Relaxed structures from a DFT study of these cases:
- the reaction Hf* + DME(g) → Hf(DME)* (DME = 1,2-dimethoxyethane) at a top Hf atom (originally bonded to 4 O and 3 Cl) on chlorinated monoclinic HfO2(-111), with 9.2 Cl per nm²
- the reaction Hf(DME)* + 4 Cl* → Hf vacancy + HfCl4(DME)(g) (DME = 1,2-dimethoxyethane) at a top Hf atom (originally bonded to 4 O and 3 Cl) on chlorinated monoclinic HfO2(-111), with 9.2 Cl per nm²
- the reaction Hf* + 4 Cl* → Hf vacancy + HfCl4(g) at a top Hf atom (originally bonded to 4 O and 3 Cl) on chlorinated monoclinic HfO2(-111), with 9.2 Cl per nm²
- the reaction Hf* + 4 Cl* + DME(g) → Hf vacancy + HfCl4(DME)(g) (DME = 1,2-dimethoxyethane) at a top Hf atom (originally bonded to 4 O and 3 Cl) on chlorinated monoclinic HfO2(-111), with 9.2 Cl per nm²
- a top Hf atom (originally bonded to 4 O and 3 Cl) carrying 1 DME (DME = 1,2-dimethoxyethane) on chlorinated monoclinic HfO2(-111), with 9.2 Cl per nm²

They can include metastable forms and reference structures, such as a clean host or a free molecule. Learned potentials proposed many of the starting structures, and made any amorphous part.

A slab (C4Cl24H10Hf36O62), relaxed in r2SCAN+rVV10 with the first 42 atoms held:
136
Lattice="11.8704 0 0 -4.9449 11.0328 0 0 0 30" pbc="T T F"
Cl 4.511 2.11 6
Cl -1.092 5.788 6.001
Cl 5.171 9.465 6
Cl -0.351 2.509 6.469
Cl 5.913 6.187 6.468
Cl 0.31 9.863 6.469
Cl 7.944 3.608 6.684
Cl 2.34 7.286 6.684
Cl -3.265 10.963 6.684
Cl 7.888 0.628 6.99
Cl 2.283 4.305 6.99
Cl -3.322 7.982 6.99
O 10.39 0.469 8.192
Hf 9.594 2.335 8.177
O 4.785 4.146 8.191
Hf 3.989 6.012 8.177
O -0.821 7.824 8.192
Hf -1.616 9.69 8.177
Hf 3.752 2.41 8.281
Hf -1.853 6.087 8.281
Hf 4.413 9.765 8.281
O 4.139 0.48 8.472
O -1.466 4.158 8.473
O 4.799 7.835 8.473
Hf 6.124 0.074 8.667
Hf 0.519 3.752 8.666
Hf 6.784 7.429 8.666
O 1.78 2.051 8.759
O 8.045 5.729 8.76
O 2.44 9.406 8.759
Hf 0.452 0.42 8.874
Hf 6.717 4.098 8.874
Hf 1.112 7.775 8.874
O 5.896 2.092 9.122
O 0.29 5.77 9.121
O 6.556 9.447 9.121
O -0.585 2.196 9.509
O 5.681 5.873 9.509
O 0.076 9.551 9.509
O 8.383 2.891 9.671
O 2.777 6.569 9.671
O -2.828 10.246 9.671
O 3.769 2.919 10.383
O -1.882 6.593 10.419
O 4.456 10.273 10.375
O 6.62 0.211 10.736
O 1.001 3.849 10.732
O 7.291 7.541 10.759
O 0.238 0.274 10.997
O 6.502 3.986 10.965
O 0.874 7.644 10.995
Hf 5.441 2.023 11.258
Hf -0.196 5.713 11.283
Hf 6.131 9.361 11.27
O 4.855 7.761 11.413
O 4.203 0.411 11.49
O -1.416 4.083 11.497
Hf -0.268 2.294 11.615
Hf 5.969 5.979 11.565
Hf 0.397 9.655 11.648
Hf 8.523 3.489 11.691
Hf 2.911 7.192 11.708
Hf -2.675 10.81 11.699
O 9.665 1.694 11.841
O 4.06 5.371 11.838
O -1.547 9.039 11.823
Hf 8.396 0.079 11.914
Hf 2.798 3.766 11.953
Hf -2.772 7.424 12.055
O 2.454 9.208 12.236
O 1.78 1.822 12.298
O 7.936 5.511 12.402
O 7.229 1.986 12.48
O 1.581 5.563 12.451
O -3.956 9.253 12.579
O 4.54 2.886 12.867
O -1.12 6.528 12.929
O 5.166 10.163 12.869
O -0.168 2.749 13.629
O 0.494 10.068 13.639
O 3.018 7.251 13.739
O 8.86 3.571 13.823
O -2.315 10.97 13.802
O 7.999 0.045 13.977
Cl 5.767 6.707 14.009
O 2.529 3.742 14.071
O -3.228 7.325 14.259
Hf 1.518 1.676 14.409
Hf 7.841 5.347 14.527
Hf 1.87 5.725 14.517
Hf 2.233 9.03 14.455
O 0.246 0.097 14.565
Hf 7.619 1.974 14.578
O 6.491 3.842 14.735
Hf -3.428 9.38 14.704
Hf 5.108 10.63 14.814
O 5.71 1.431 14.943
Hf 4.531 3.181 14.88
O 0.06 5.061 15.003
O 0.894 7.484 14.986
O -1.465 8.933 14.974
Hf -1.305 3.498 15.116
Hf -1.094 6.92 15.13
Hf -0.635 10.889 15.148
O 9.664 1.536 15.154
O 3.297 1.702 15.41
O -2.338 5.223 15.547
O 3.846 9.278 15.518
Cl 3.603 5.314 16.247
Cl 6.553 8.959 16.272
Cl 0.427 2.517 16.653
Cl 1.099 10.016 16.692
Cl -2.565 10.549 16.913
Cl 8.327 2.754 17.106
Cl 6.937 5.874 17.068
Cl -1.09 7.118 17.517
Cl 5.081 2.834 17.609
H 3.708 9.151 17.826
Hf 6.907 4.109 18.748
C 3.686 9.396 18.886
O 3.511 10.806 18.99
H 2.857 8.864 19.368
H 4.63 9.09 19.353
H 9.118 2.15 19.809
Cl 8.874 4.833 19.797
H 5.78 0.614 19.915
O 7.083 2.234 19.927
Cl 5.362 5.092 20.207
C 8.461 0.186 20.328
H 5.064 2.202 20.296
C 8.348 1.682 20.416
C 5.918 1.552 20.451
H 4.472 10.965 20.817
H 2.728 10.707 20.901
H 6.064 1.382 21.519
H 8.457 2.008 21.454

A molecule (C4Cl4H10HfO2), relaxed in r2SCAN+rVV10:
21
C4Cl4H10HfO2
Hf 1.011 -0.638 1.286
Cl 1.487 0.339 3.357
Cl 2.189 -2.658 1.317
Cl 2.647 0.58 0.009
Cl -1.126 -1.538 1.926
O 0.118 -1.08 -0.82
C -0.144 -2.437 -1.232
C -0.968 -0.21 -1.175
C -0.577 1.185 -0.79
O -0.279 1.182 0.614
C 0.028 2.509 1.086
H 0.738 -3.017 -0.985
H -1.012 -2.822 -0.693
H -0.319 -2.443 -2.308
H -1.867 -0.534 -0.643
H -1.13 -0.267 -2.255
H 0.311 1.516 -1.337
H -1.409 1.87 -0.975
H 0.933 2.872 0.595
H 0.186 2.434 2.156
H -0.821 3.157 0.868
